Relaxed structures: I4/mmm BaO2(001) on I-4 Cu2ZnSnS4(001)

4 cells of BaO2(001) on 2 of Cu2ZnSnS4(001), with [010] along [110]; the film is strained by +0.7% and +0.7% in the plane and +0.0% along its normal. The learned potential PET-MAD placed the film on the substrate, for up to three pairs of terminations. DFT then relaxed up to 6 Å on each side of the interface, with the rest of the substrate held and the rest of the film rigid, and the same atoms of each slab alone.

The interface (24 Ba, 20 Cu, 48 O, 40 S, 10 Sn and 10 Zn atoms), relaxed in r2SCAN+rVV10:
152
Lattice="5.3958 5.3958 0 -5.3958 5.3958 0 0 0 60.48" pbc="T T F"
Sn -2.011 4.812 6.901
Cu -0.123 2.827 7.82
S 1.45 4.235 8.019
S 3.944 6.588 8.02
S -4.053 4.078 8.12
S -1.204 6.821 8.102
Zn 2.673 2.724 9.191
Cu 0.039 0.102 9.291
Zn 2.616 7.963 9.276
Cu -0.026 5.345 9.353
S 4.023 4.155 10.636
S -1.45 4.073 10.706
S 1.371 6.588 10.726
S -3.949 6.685 10.691
Sn 0.007 2.693 12.033
Sn -0.009 8.102 12.016
Cu -2.689 5.389 12.075
Cu 2.738 5.356 12.069
S -3.968 4.091 13.467
S 1.427 4.091 13.467
S -1.427 6.701 13.467
S 3.968 6.701 13.467
Zn 0 0 14.767
Cu -2.698 2.698 14.767
Cu 2.698 2.698 14.767
Zn 0 5.396 14.767
S 1.305 1.427 16.067
S -1.305 3.968 16.067
S 1.305 6.823 16.067
S -1.305 9.364 16.067
Cu 0 2.698 17.459
Sn -2.698 5.396 17.459
Sn 2.698 5.396 17.459
Cu 0 8.094 17.459
S -1.27 1.393 18.851
S 1.27 4.003 18.851
S -1.27 6.789 18.851
S 1.27 9.399 18.851
Cu 0 0 20.151
Zn -2.698 2.698 20.151
Zn 2.698 2.698 20.151
Cu 0 5.396 20.151
S -1.393 4.125 21.451
S 4.003 4.125 21.451
S -4.003 6.666 21.451
S 1.393 6.666 21.451
Sn 0 2.698 22.843
Cu -2.698 5.396 22.843
Cu 2.698 5.396 22.843
Sn 0 8.094 22.843
S -3.968 4.091 24.236
S 1.427 4.091 24.236
S -1.427 6.701 24.236
S 3.968 6.701 24.236
Zn 0 0 25.536
Cu -2.698 2.698 25.536
Cu 2.698 2.698 25.536
Zn 0 5.396 25.536
S 1.305 1.427 26.836
S -1.305 3.968 26.836
S 1.305 6.823 26.836
S -1.305 9.364 26.836
Cu 0.016 2.701 28.229
Sn -2.654 5.441 28.247
Cu -0.073 8.021 28.229
Sn 2.686 5.381 28.257
S 1.173 9.471 29.496
S -1.328 1.458 29.584
S 1.283 3.963 29.632
S -1.254 6.764 29.71
Cu 0.045 0.072 30.933
Zn -2.865 2.932 30.928
Zn 2.654 2.723 31.114
Cu 0.047 5.312 31.075
S 1.368 6.763 32.218
S -1.174 3.779 32.266
S -1.131 9.251 32.299
S 1.281 1.388 32.381
Cu -2.72 5.192 32.57
Sn 3.707 6.207 32.693
O 3.985 6.581 34.563
O 1.361 3.898 35.123
O -1.372 6.54 35.116
O 1.336 9.274 35.108
Ba -1.355 3.786 35.788
Ba -4.144 6.579 35.793
Ba 1.379 6.576 35.828
Ba -1.357 9.298 35.832
O 1.338 3.884 36.594
O -1.385 6.545 36.567
O 1.358 9.284 36.582
O 4.034 6.536 36.772
O -1.362 3.898 38.506
O -4.022 6.565 38.507
O 1.286 6.568 38.507
O -1.36 9.208 38.508
Ba 1.331 3.861 39.222
Ba -1.369 6.554 39.23
Ba 4.028 6.553 39.202
Ba 1.337 9.261 39.221
O -1.366 3.86 39.978
O -4.064 6.558 39.978
O 1.332 6.558 39.978
O -1.366 9.255 39.978
O 1.333 3.86 41.894
O -1.365 6.558 41.894
O 4.031 6.558 41.894
O 1.333 9.256 41.894
Ba -1.365 3.861 42.639
Ba -4.063 6.559 42.639
Ba 1.333 6.559 42.639
Ba -1.365 9.257 42.639
O 1.332 3.86 43.385
O -1.366 6.558 43.385
O 4.03 6.558 43.385
O 1.332 9.255 43.385
O -1.365 3.86 45.301
O -4.063 6.558 45.301
O 1.333 6.558 45.301
O -1.365 9.256 45.301
Ba 1.333 3.861 46.047
Ba -1.365 6.559 46.047
Ba 4.031 6.559 46.047
Ba 1.333 9.257 46.047
O -1.366 3.86 46.792
O -4.064 6.558 46.792
O 1.332 6.558 46.792
O -1.366 9.255 46.792
O 1.333 3.86 48.708
O -1.365 6.558 48.708
O 4.031 6.558 48.708
O 1.333 9.256 48.708
Ba -1.37 3.857 49.443
Ba -4.067 6.555 49.443
Ba 1.328 6.555 49.443
Ba -1.37 9.253 49.443
O 1.328 3.86 50.187
O -1.37 6.558 50.187
O 4.026 6.558 50.187
O 1.328 9.256 50.187
O -1.369 3.854 52.077
O -4.067 6.552 52.077
O 1.329 6.552 52.077
O -1.369 9.25 52.077
Ba 1.329 3.85 52.815
Ba -1.369 6.548 52.815
Ba 4.027 6.548 52.815
Ba 1.329 9.245 52.815
O -1.37 3.85 53.572
O -4.068 6.548 53.572
O 1.328 6.548 53.572
O -1.37 9.246 53.572

The strained slab of I4/mmm BaO2(001) alone (24 Ba and 48 O atoms), relaxed in r2SCAN+rVV10:
72
Lattice="5.3958 5.3958 0 -5.3958 5.3958 0 0 0 32" pbc="T T F"
O 1.334 3.866 6.758
O -1.364 6.563 6.758
O 4.032 6.563 6.758
O 1.334 9.261 6.758
Ba -1.363 3.866 7.53
Ba -4.061 6.564 7.53
Ba 1.335 6.564 7.53
Ba -1.363 9.261 7.53
O 1.334 3.867 8.248
O -1.364 6.565 8.248
O 4.032 6.565 8.248
O 1.334 9.263 8.248
O -1.364 3.87 10.158
O -4.062 6.568 10.157
O 1.334 6.568 10.157
O -1.364 9.265 10.158
Ba 1.335 3.869 10.895
Ba -1.363 6.567 10.895
Ba 4.033 6.567 10.895
Ba 1.335 9.265 10.895
O -1.362 3.87 11.635
O -4.06 6.568 11.635
O 1.336 6.568 11.635
O -1.362 9.266 11.635
O 1.337 3.87 13.551
O -1.361 6.568 13.551
O 4.035 6.568 13.551
O 1.337 9.266 13.551
Ba -1.361 3.872 14.297
Ba -4.059 6.57 14.297
Ba 1.337 6.57 14.297
Ba -1.361 9.268 14.297
O 1.336 3.87 15.042
O -1.362 6.568 15.042
O 4.034 6.568 15.042
O 1.336 9.266 15.042
O -1.361 3.87 16.958
O -4.059 6.568 16.958
O 1.337 6.568 16.958
O -1.361 9.266 16.958
Ba 1.337 3.872 17.704
Ba -1.361 6.57 17.704
Ba 4.035 6.57 17.704
Ba 1.337 9.268 17.704
O -1.362 3.87 18.45
O -4.06 6.568 18.45
O 1.336 6.568 18.45
O -1.362 9.266 18.45
O 1.337 3.87 20.365
O -1.361 6.568 20.365
O 4.035 6.568 20.365
O 1.337 9.266 20.365
Ba -1.365 3.867 21.101
Ba -4.063 6.565 21.101
Ba 1.332 6.565 21.101
Ba -1.366 9.263 21.101
O 1.332 3.871 21.845
O -1.366 6.569 21.845
O 4.03 6.569 21.845
O 1.332 9.267 21.845
O -1.365 3.865 23.735
O -4.063 6.563 23.735
O 1.333 6.563 23.735
O -1.365 9.26 23.735
Ba 1.333 3.86 24.472
Ba -1.365 6.558 24.472
Ba 4.031 6.558 24.472
Ba 1.333 9.256 24.472
O -1.366 3.86 25.23
O -4.064 6.558 25.23
O 1.332 6.558 25.23
O -1.366 9.256 25.23

The interface (24 Ba, 20 Cu, 48 O, 40 S, 10 Sn and 10 Zn atoms), relaxed in r2SCAN+rVV10:
152
Lattice="5.3958 5.3958 0 -5.3958 5.3958 0 0 0 60.48" pbc="T T F"
Cu 2.668 2.717 7.195
Zn 0.033 10.752 7.367
S -1.291 3.991 7.755
S 1.276 6.786 7.75
S -1.312 9.31 8.146
S 1.306 1.464 8.15
Sn -2.445 5.202 9.342
Sn 2.458 5.595 9.333
Cu -0.228 2.874 9.368
Cu 0.237 7.917 9.364
S -1.304 1.371 10.739
S 1.247 4.002 10.736
S -1.238 6.794 10.742
S 1.303 9.428 10.735
Zn -2.701 2.701 12.045
Zn 2.698 2.699 12.016
Cu 5.391 5.397 12.028
Cu 0.001 5.392 12.059
S -1.393 4.125 13.335
S 4.003 4.125 13.335
S -4.003 6.666 13.335
S 1.393 6.666 13.335
Sn 0 2.698 14.728
Cu -2.698 5.396 14.728
Cu 2.698 5.396 14.728
Sn 0 8.094 14.728
S -3.968 4.091 16.12
S 1.427 4.091 16.12
S -1.427 6.701 16.12
S 3.968 6.701 16.12
Zn 0 0 17.42
Cu -2.698 2.698 17.42
Cu 2.698 2.698 17.42
Zn 0 5.396 17.42
S 1.305 1.427 18.72
S -1.305 3.968 18.72
S 1.305 6.823 18.72
S -1.305 9.364 18.72
Cu 0 2.698 20.112
Sn -2.698 5.396 20.112
Sn 2.698 5.396 20.112
Cu 0 8.094 20.112
S -1.27 1.393 21.505
S 1.27 4.003 21.505
S -1.27 6.789 21.505
S 1.27 9.399 21.505
Cu 0 0 22.804
Zn -2.698 2.698 22.804
Zn 2.698 2.698 22.804
Cu 0 5.396 22.804
S -1.393 4.125 24.104
S 4.003 4.125 24.104
S -4.003 6.666 24.104
S 1.393 6.666 24.104
Sn 0 2.698 25.497
Cu -2.698 5.396 25.497
Cu 2.698 5.396 25.497
Sn 0 8.094 25.497
S -3.968 4.091 26.889
S 1.427 4.091 26.889
S -1.427 6.701 26.889
S 3.968 6.701 26.889
Zn 0.011 0.011 28.184
Cu 2.689 2.688 28.19
Zn -0.005 5.397 28.206
Cu 2.693 8.089 28.189
S -1.221 9.284 29.449
S 1.239 1.488 29.493
S -1.373 4.009 29.5
S 1.373 6.766 29.502
Cu -0.048 2.812 30.924
Sn 2.784 5.271 30.866
Sn -2.76 5.466 30.9
Cu 0.084 8 30.94
S -1.337 1.421 32.256
S 1.457 3.853 32.306
S -1.447 6.946 32.293
S 1.075 9.607 32.295
Cu 0.001 5.396 32.464
Zn 2.131 7.744 32.937
O 1.318 6.929 34.572
O -1.289 4.245 34.795
O 1.524 1.682 34.895
O 4.197 4.336 34.89
Ba -1.103 1.609 35.596
Ba 1.516 4.316 35.555
Ba -3.926 4.44 35.609
Ba -1.25 7.045 35.554
O 1.604 7.145 36.03
O -1.196 4.329 36.282
O 1.491 1.655 36.38
O 4.175 4.31 36.374
O -1.24 1.638 38.222
O -3.906 4.315 38.224
O 1.475 4.375 38.221
O -1.178 7.019 38.221
Ba -1.213 4.332 38.941
Ba 1.493 1.647 38.984
Ba 4.181 4.335 38.964
Ba 1.483 7.035 38.976
O -1.211 1.64 39.701
O -3.909 4.338 39.701
O 1.487 4.338 39.701
O -1.211 7.035 39.701
O 1.488 1.64 41.617
O -1.21 4.338 41.617
O 4.186 4.338 41.617
O 1.488 7.036 41.617
Ba -1.21 1.642 42.362
Ba -3.908 4.339 42.362
Ba 1.488 4.339 42.362
Ba -1.21 7.037 42.362
O 1.487 1.64 43.108
O -1.211 4.338 43.108
O 4.184 4.338 43.108
O 1.487 7.035 43.108
O -1.21 1.64 45.024
O -3.908 4.338 45.024
O 1.488 4.338 45.024
O -1.21 7.036 45.024
Ba 1.488 1.641 45.77
Ba -1.21 4.339 45.77
Ba 4.186 4.339 45.77
Ba 1.488 7.037 45.77
O -1.211 1.64 46.515
O -3.909 4.338 46.515
O 1.487 4.338 46.515
O -1.211 7.035 46.515
O 1.488 1.64 48.431
O -1.21 4.338 48.431
O 4.186 4.338 48.431
O 1.488 7.036 48.431
Ba -1.215 1.637 49.166
Ba -3.913 4.335 49.166
Ba 1.483 4.335 49.166
Ba -1.215 7.033 49.166
O 1.482 1.641 49.91
O -1.215 4.338 49.91
O 4.18 4.338 49.91
O 1.482 7.036 49.91
O -1.214 1.634 51.8
O -3.912 4.332 51.8
O 1.484 4.332 51.8
O -1.214 7.03 51.8
Ba 1.484 1.63 52.538
Ba -1.214 4.328 52.538
Ba 4.182 4.328 52.538
Ba 1.484 7.026 52.538
O -1.215 1.63 53.295
O -3.913 4.328 53.295
O 1.483 4.328 53.295
O -1.215 7.026 53.295
